Relaxed structures from a DFT study of Pb on Si's site at the Lomer edge dislocation in Si (Fd-3m)

They can include metastable forms and reference structures, such as a clean host or a free molecule. Learned potentials proposed many of the starting structures, and made any amorphous part.

The defect in the dipole's cell (PbSi559), relaxed in r2SCAN:
560
Lattice="19.118 -19.3038 -1.9265 19.1181 19.3038 1.9234 0 0 15.3992" pbc="T T T"
Si 19.207 -17.245 0
Si 21.222 -15.865 -0.002
Si 17.407 -15.827 0.005
Si 15.894 -11.679 -0.001
Si 19.63 -11.737 -0.001
Si 23.469 -11.734 -0.002
Si 12.126 -11.556 -0.001
Si 25.448 -10.371 -0.002
Si 10.194 -10.292 -0.001
Si 14.049 -10.293 -0.001
Si 17.783 -10.318 -0.001
Si 21.552 -10.344 -0.002
Si 8.274 -6.474 -0.001
Si 12.113 -6.473 -0.001
Si 15.823 -6.311 -0.001
Si 19.525 -6.195 -0.001
Si 23.391 -6.167 -0.001
Si 27.332 -6.064 0.022
Si 31.292 -6.065 0.023
Si 10.193 -5.24 -0.001
Si 6.492 -5.024 0
Si 13.895 -5.024 -0.001
Si 17.572 -4.815 -0.002
Si 21.386 -4.805 -0.002
Si 25.279 -4.737 0.002
Si 33.345 -4.738 0.002
Si 9.003 -1.246 -0.001
Si 11.384 -1.246 0
Si 5.417 -0.766 0
Si 14.969 -0.765 -0.001
Si 1.552 -0.707 0.001
Si 18.835 -0.707 0
Si 22.701 -0.661 0.002
Si 35.924 -0.66 0.001
Si 26.593 -0.491 0.032
Si 32.032 -0.491 0.032
Si 29.312 -4.677 0.14
Si 18.854 -18.591 1.923
Si 17.587 -14.476 1.929
Si 21.397 -14.495 1.923
Si 19.537 -13.101 1.925
Si 23.397 -13.136 1.923
Si 15.827 -12.991 1.924
Si 10.194 -9.012 1.924
Si 14.049 -9.009 1.924
Si 17.781 -8.983 1.924
Si 21.549 -8.954 1.923
Si 25.439 -8.948 1.932
Si 29.312 -8.933 1.926
Si 8.262 -7.748 1.925
Si 12.125 -7.747 1.924
Si 15.892 -7.623 1.924
Si 19.624 -7.561 1.924
Si 23.466 -7.57 1.924
Si 27.36 -7.505 1.937
Si 10.193 -3.994 1.924
Si 6.584 -3.724 1.925
Si 13.803 -3.723 1.924
Si 17.383 -3.46 1.923
Si 21.207 -3.435 1.923
Si 25.151 -3.34 1.925
Si 33.474 -3.34 1.925
Si 8.505 -2.479 1.924
Si 11.881 -2.479 1.924
Si 4.99 -2.099 1.925
Si 15.397 -2.098 1.923
Si 19.19 -2.052 1.923
Si 23.045 -2.017 1.924
Si 35.579 -2.016 1.923
Si 27.042 -1.893 1.92
Si 31.582 -1.893 1.92
Si 7.941 1.895 1.924
Si 12.445 1.895 1.925
Si 3.944 2.022 1.925
Si 16.444 2.022 1.924
Si 20.299 2.058 1.925
Si 24.08 2.122 1.939
Si 34.545 2.123 1.938
Si 27.624 2.482 1.92
Si 31.001 2.482 1.922
Si 10.193 3.11 1.924
Si 6.047 3.343 1.924
Si 14.339 3.342 1.924
Si 18.284 3.439 1.924
Si 22.1 3.476 1.93
Si 25.699 3.724 1.924
Si 32.926 3.724 1.923
Si 29.313 3.997 1.924
Si 8.257 7.482 1.925
Si 12.131 7.482 1.925
Si 16.037 7.569 1.924
Si 19.876 7.566 1.924
Si 23.612 7.624 1.923
Si 27.38 7.747 1.923
Si 10.194 8.924 1.925
Si 14.058 8.933 1.925
Si 17.953 8.958 1.924
Si 21.723 8.985 1.923
Si 25.456 9.01 1.923
Si 23.683 12.992 1.923
Si 16.116 13.136 1.926
Si 19.98 13.108 1.924
Si 18.119 14.499 1.924
Si 21.933 14.487 1.923
Si 29.313 -3.12 1.957
Si 19.202 -17.248 3.848
Si 21.218 -15.867 3.847
Si 17.394 -15.839 3.848
Si 15.893 -11.678 3.849
Si 19.631 -11.735 3.848
Si 12.126 -11.554 3.849
Si 10.194 -10.291 3.849
Si 14.049 -10.292 3.849
Si 17.782 -10.318 3.849
Si 21.552 -10.344 3.848
Si 8.273 -6.474 3.849
Si 12.114 -6.473 3.849
Si 15.824 -6.31 3.849
Si 19.527 -6.194 3.848
Si 23.393 -6.166 3.848
Si 27.347 -6.036 3.85
Si 31.277 -6.036 3.85
Si 10.193 -5.239 3.849
Si 6.491 -5.024 3.849
Si 13.896 -5.024 3.849
Si 17.575 -4.815 3.848
Si 21.391 -4.806 3.848
Si 25.284 -4.739 3.848
Si 33.34 -4.74 3.849
Si 9.003 -1.246 3.849
Si 11.384 -1.246 3.849
Si 5.413 -0.766 3.85
Si 14.973 -0.765 3.848
Si 18.844 -0.709 3.849
Si 22.716 -0.664 3.849
Si 35.909 -0.664 3.848
Si 26.659 -0.542 3.847
Si 31.966 -0.542 3.846
Si 7.547 0.544 3.849
Si 12.839 0.544 3.849
Si 3.607 0.668 3.85
Si 16.78 0.668 3.848
Si 20.651 0.713 3.848
Si 24.522 0.771 3.849
Si 34.103 0.772 3.847
Si 28.12 1.245 3.845
Si 30.504 1.245 3.846
Si 10.193 4.571 3.849
Si 6.171 4.74 3.849
Si 14.216 4.739 3.849
Si 18.108 4.809 3.849
Si 25.608 5.025 3.848
Si 33.016 5.026 3.848
Si 29.313 5.24 3.85
Si 8.232 6.034 3.849
Si 12.155 6.034 3.849
Si 16.108 6.167 3.849
Si 23.679 6.312 3.848
Si 27.391 6.473 3.849
Si 31.233 6.474 3.848
Si 17.957 10.348 3.85
Si 21.725 10.32 3.848
Si 25.457 10.293 3.848
Si 19.881 11.741 3.849
Si 23.614 11.681 3.848
Si 22.122 15.843 3.849
Si 18.298 15.869 3.849
Si 20.315 17.252 3.848
Si 23.465 -11.738 3.85
Si 25.443 -10.379 3.853
Si 29.312 -4.569 3.869
Si 1.544 -0.709 3.85
Si 21.92 4.826 3.854
Si 19.969 6.201 3.851
Si 14.067 10.355 3.859
Si 16.04 11.732 3.851
Si 12.146 11.798 3.864
Si 18.854 -18.591 5.773
Si 17.586 -14.477 5.768
Si 21.395 -14.498 5.772
Si 19.536 -13.102 5.77
Si 23.393 -13.142 5.772
Si 15.826 -12.991 5.773
Si 10.194 -9.012 5.774
Si 14.049 -9.009 5.774
Si 17.782 -8.983 5.773
Si 21.55 -8.954 5.773
Si 25.446 -8.937 5.772
Si 29.312 -8.927 5.772
Si 8.262 -7.748 5.774
Si 12.125 -7.747 5.774
Si 15.892 -7.622 5.774
Si 19.625 -7.561 5.773
Si 23.467 -7.569 5.772
Si 27.372 -7.485 5.773
Si 10.193 -3.994 5.774
Si 6.584 -3.723 5.774
Si 13.804 -3.723 5.774
Si 17.385 -3.459 5.773
Si 21.212 -3.435 5.773
Si 25.159 -3.34 5.772
Si 33.466 -3.34 5.773
Si 29.313 -3.108 5.773
Si 8.505 -2.479 5.774
Si 11.882 -2.479 5.774
Si 4.988 -2.099 5.774
Si 15.399 -2.098 5.773
Si 19.194 -2.052 5.773
Si 23.051 -2.018 5.773
Si 35.572 -2.018 5.772
Si 27.054 -1.892 5.772
Si 31.571 -1.892 5.772
Si 7.94 1.894 5.774
Si 12.447 1.893 5.774
Si 3.94 2.021 5.774
Si 16.447 2.021 5.773
Si 20.304 2.056 5.773
Si 24.1 2.103 5.773
Si 34.525 2.104 5.771
Si 27.623 2.478 5.771
Si 31.002 2.477 5.772
Si 10.193 3.108 5.773
Si 6.045 3.341 5.773
Si 14.341 3.341 5.774
Si 18.288 3.437 5.773
Si 22.112 3.464 5.773
Si 25.7 3.723 5.773
Si 32.924 3.723 5.772
Si 29.313 3.991 5.772
Si 8.257 7.48 5.776
Si 12.131 7.48 5.776
Si 16.04 7.564 5.777
Si 19.876 7.568 5.774
Si 23.613 7.625 5.773
Si 27.38 7.749 5.773
Si 10.194 8.922 5.777
Si 14.062 8.924 5.78
Si 17.953 8.958 5.775
Si 21.723 8.985 5.773
Si 25.456 9.011 5.773
Si 23.682 12.993 5.773
Si 16.113 13.136 5.775
Si 19.978 13.109 5.774
Si 18.115 14.498 5.774
Si 21.93 14.487 5.773
Si 19.206 -17.246 7.697
Si 21.221 -15.866 7.698
Si 17.406 -15.827 7.691
Si 15.893 -11.679 7.698
Si 19.629 -11.738 7.697
Si 23.465 -11.739 7.694
Si 12.126 -11.556 7.698
Si 25.442 -10.38 7.691
Si 10.194 -10.293 7.699
Si 14.049 -10.293 7.698
Si 17.782 -10.319 7.698
Si 21.551 -10.346 7.696
Si 8.273 -6.474 7.699
Si 12.114 -6.473 7.699
Si 15.824 -6.31 7.698
Si 19.527 -6.194 7.697
Si 23.393 -6.166 7.697
Si 27.347 -6.036 7.695
Si 31.277 -6.036 7.696
Si 10.193 -5.239 7.699
Si 6.491 -5.024 7.699
Si 13.896 -5.024 7.698
Si 17.575 -4.815 7.698
Si 21.391 -4.806 7.697
Si 25.284 -4.739 7.696
Si 33.34 -4.74 7.696
Si 29.312 -4.569 7.677
Si 9.003 -1.246 7.698
Si 11.384 -1.246 7.699
Si 5.413 -0.766 7.699
Si 14.973 -0.765 7.698
Si 1.544 -0.709 7.699
Si 18.844 -0.709 7.698
Si 22.716 -0.664 7.697
Si 35.909 -0.663 7.695
Si 26.659 -0.541 7.698
Si 31.966 -0.541 7.697
Si 7.547 0.544 7.699
Si 12.839 0.544 7.699
Si 3.607 0.668 7.699
Si 16.78 0.668 7.698
Si 20.651 0.713 7.697
Si 24.522 0.771 7.697
Si 34.104 0.772 7.696
Si 28.12 1.246 7.698
Si 30.504 1.246 7.699
Si 10.193 4.569 7.699
Si 6.17 4.738 7.698
Si 14.217 4.737 7.699
Si 18.111 4.805 7.698
Si 21.92 4.826 7.693
Si 25.608 5.025 7.697
Si 33.016 5.026 7.696
Si 29.313 5.24 7.695
Si 8.232 6.031 7.699
Si 12.155 6.031 7.699
Si 16.112 6.161 7.698
Si 19.97 6.2 7.696
Si 23.679 6.312 7.697
Si 27.391 6.473 7.696
Si 31.233 6.474 7.696
Si 17.956 10.348 7.699
Si 21.724 10.321 7.698
Si 25.457 10.294 7.698
Si 14.06 10.366 7.699
Si 16.039 11.733 7.699
Si 19.88 11.742 7.698
Si 23.614 11.681 7.698
Si 12.134 11.818 7.699
Si 22.119 15.843 7.698
Si 18.294 15.869 7.699
Si 20.311 17.251 7.698
Si 18.863 -18.589 9.622
Si 17.586 -14.478 9.622
Si 21.398 -14.495 9.622
Si 19.536 -13.103 9.622
Si 23.397 -13.136 9.622
Si 15.827 -12.991 9.623
Si 10.194 -9.013 9.623
Si 14.049 -9.01 9.623
Si 17.781 -8.984 9.623
Si 21.548 -8.955 9.621
Si 25.438 -8.949 9.612
Si 29.312 -8.932 9.618
Si 8.262 -7.749 9.624
Si 12.125 -7.748 9.623
Si 15.891 -7.623 9.623
Si 19.624 -7.562 9.622
Si 23.466 -7.571 9.62
Si 27.359 -7.506 9.607
Si 10.193 -3.994 9.624
Si 6.584 -3.724 9.624
Si 13.803 -3.723 9.623
Si 17.383 -3.459 9.622
Si 21.207 -3.435 9.622
Si 25.15 -3.34 9.619
Si 33.474 -3.34 9.619
Si 29.312 -3.119 9.588
Si 8.505 -2.479 9.623
Si 11.882 -2.479 9.624
Si 4.99 -2.099 9.624
Si 15.397 -2.098 9.623
Si 19.19 -2.052 9.623
Si 23.045 -2.017 9.622
Si 35.579 -2.017 9.621
Si 27.042 -1.893 9.624
Si 31.582 -1.893 9.623
Si 7.941 1.894 9.623
Si 12.445 1.894 9.623
Si 3.943 2.022 9.623
Si 16.445 2.022 9.623
Si 20.3 2.057 9.621
Si 24.081 2.121 9.608
Si 34.544 2.122 9.606
Si 27.625 2.482 9.623
Si 31.001 2.482 9.624
Si 10.193 3.109 9.624
Si 6.047 3.342 9.624
Si 14.34 3.341 9.624
Si 18.285 3.437 9.623
Si 22.1 3.475 9.617
Si 25.699 3.724 9.622
Si 32.926 3.724 9.621
Si 29.313 3.997 9.62
Si 8.256 7.48 9.622
Si 12.131 7.479 9.622
Si 16.041 7.564 9.621
Si 19.878 7.565 9.622
Si 23.612 7.624 9.622
Si 27.38 7.747 9.622
Si 10.194 8.922 9.621
Si 14.063 8.924 9.618
Si 17.955 8.956 9.623
Si 21.723 8.985 9.622
Si 25.457 9.009 9.622
Si 23.682 12.993 9.623
Si 16.113 13.136 9.623
Si 19.978 13.109 9.623
Si 18.115 14.498 9.623
Si 21.93 14.487 9.623
Si 29.312 -4.675 11.406
Si 19.207 -17.245 11.548
Si 21.222 -15.865 11.548
Si 17.402 -15.831 11.548
Si 15.894 -11.679 11.548
Si 19.63 -11.737 11.547
Si 23.469 -11.734 11.547
Si 12.126 -11.556 11.548
Si 25.447 -10.371 11.546
Si 10.194 -10.293 11.548
Si 14.05 -10.293 11.548
Si 17.783 -10.318 11.548
Si 21.552 -10.344 11.547
Si 8.274 -6.474 11.549
Si 12.113 -6.474 11.548
Si 15.823 -6.311 11.548
Si 19.525 -6.195 11.547
Si 23.391 -6.167 11.545
Si 27.333 -6.064 11.522
Si 31.292 -6.064 11.522
Si 10.193 -5.239 11.548
Si 6.492 -5.024 11.549
Si 13.895 -5.024 11.548
Si 17.572 -4.815 11.547
Si 21.386 -4.805 11.547
Si 25.28 -4.738 11.542
Si 33.344 -4.739 11.542
Si 9.003 -1.246 11.548
Si 11.384 -1.246 11.549
Si 5.417 -0.766 11.549
Si 14.969 -0.765 11.547
Si 1.552 -0.707 11.548
Si 18.835 -0.707 11.547
Si 22.701 -0.661 11.544
Si 35.923 -0.66 11.543
Si 26.594 -0.491 11.512
Si 32.03 -0.492 11.512
Si 7.549 0.545 11.549
Si 12.837 0.545 11.548
Si 3.612 0.669 11.549
Si 16.775 0.669 11.548
Si 20.642 0.715 11.547
Si 24.485 0.801 11.529
Si 34.139 0.802 11.528
Si 28.117 1.245 11.547
Si 30.507 1.244 11.548
Si 10.193 4.571 11.548
Si 6.171 4.74 11.548
Si 14.216 4.739 11.548
Si 18.108 4.808 11.548
Si 21.921 4.824 11.547
Si 25.606 5.025 11.547
Si 33.018 5.025 11.546
Si 29.313 5.24 11.547
Si 8.232 6.034 11.548
Si 12.155 6.034 11.548
Si 16.108 6.166 11.549
Si 19.97 6.2 11.548
Si 23.678 6.312 11.547
Si 27.391 6.473 11.547
Si 31.234 6.473 11.546
Si 17.957 10.347 11.548
Si 21.725 10.32 11.547
Si 25.457 10.293 11.547
Si 14.068 10.354 11.539
Si 16.04 11.732 11.547
Si 19.881 11.741 11.547
Si 23.614 11.68 11.547
Si 12.146 11.798 11.534
Si 22.122 15.843 11.548
Si 18.298 15.869 11.548
Si 20.315 17.252 11.548
Si 18.864 -18.589 13.474
Si 17.586 -14.478 13.474
Si 21.398 -14.495 13.473
Si 19.537 -13.102 13.473
Si 23.397 -13.136 13.472
Si 15.828 -12.991 13.473
Si 10.194 -9.013 13.473
Si 14.049 -9.01 13.473
Si 17.782 -8.983 13.473
Si 21.55 -8.953 13.472
Si 25.448 -8.934 13.472
Si 29.312 -8.93 13.472
Si 8.262 -7.748 13.474
Si 12.125 -7.748 13.473
Si 15.892 -7.623 13.473
Si 19.625 -7.561 13.472
Si 23.468 -7.568 13.472
Si 27.377 -7.485 13.471
Si 10.193 -3.995 13.474
Si 6.588 -3.724 13.474
Si 13.8 -3.724 13.473
Si 17.373 -3.46 13.472
Si 21.181 -3.436 13.472
Si 25.087 -3.345 13.472
Si 33.538 -3.346 13.472
Pb 29.313 -2.992 13.473
Si 8.507 -2.479 13.473
Si 11.88 -2.479 13.474
Si 4.996 -2.098 13.474
Si 15.39 -2.097 13.473
Si 19.175 -2.05 13.473
Si 23.007 -2.016 13.472
Si 35.616 -2.016 13.472
Si 26.832 -1.769 13.472
Si 31.793 -1.769 13.472
Si 7.942 1.895 13.474
Si 12.445 1.895 13.474
Si 3.944 2.022 13.474
Si 16.444 2.022 13.473
Si 20.299 2.058 13.473
Si 24.087 2.115 13.473
Si 34.537 2.116 13.471
Si 27.623 2.48 13.471
Si 31.001 2.48 13.472
Si 10.193 3.11 13.474
Si 6.047 3.343 13.474
Si 14.339 3.342 13.474
Si 18.284 3.439 13.474
Si 22.104 3.471 13.473
Si 25.699 3.724 13.472
Si 32.925 3.725 13.472
Si 29.313 3.995 13.472
Si 8.257 7.482 13.473
Si 12.131 7.482 13.473
Si 16.037 7.569 13.474
Si 19.876 7.566 13.473
Si 23.612 7.624 13.472
Si 27.38 7.747 13.472
Si 10.194 8.924 13.472
Si 14.058 8.932 13.473
Si 17.953 8.958 13.474
Si 21.723 8.985 13.473
Si 25.456 9.009 13.472
Si 23.683 12.992 13.472
Si 16.116 13.136 13.472
Si 19.981 13.108 13.472
Si 18.119 14.498 13.473
Si 21.933 14.487 13.473
Si 7.549 0.545 15.399
Si 12.837 0.545 15.399
Si 3.612 0.669 15.4
Si 16.775 0.67 15.398
Si 20.642 0.715 15.399
Si 24.485 0.801 15.417
Si 34.14 0.803 15.416
Si 28.117 1.244 15.396
Si 30.508 1.244 15.397
Si 10.194 4.572 15.399
Si 6.171 4.741 15.399
Si 14.216 4.74 15.399
Si 18.108 4.809 15.398
Si 21.92 4.824 15.399
Si 25.606 5.025 15.398
Si 33.018 5.025 15.397
Si 29.313 5.24 15.397
Si 8.232 6.035 15.399
Si 12.155 6.035 15.399
Si 16.107 6.167 15.399
Si 19.97 6.2 15.399
Si 23.678 6.312 15.397
Si 27.391 6.473 15.398
Si 31.234 6.474 15.397
Si 17.955 10.349 15.399
Si 21.724 10.32 15.398
Si 25.457 10.293 15.397
Si 14.058 10.369 15.398
Si 16.038 11.735 15.398
Si 19.88 11.742 15.398
Si 23.614 11.68 15.397
Si 12.129 11.818 15.398
Si 22.132 15.842 15.398
Si 18.325 15.868 15.398
Si 20.331 17.253 15.398
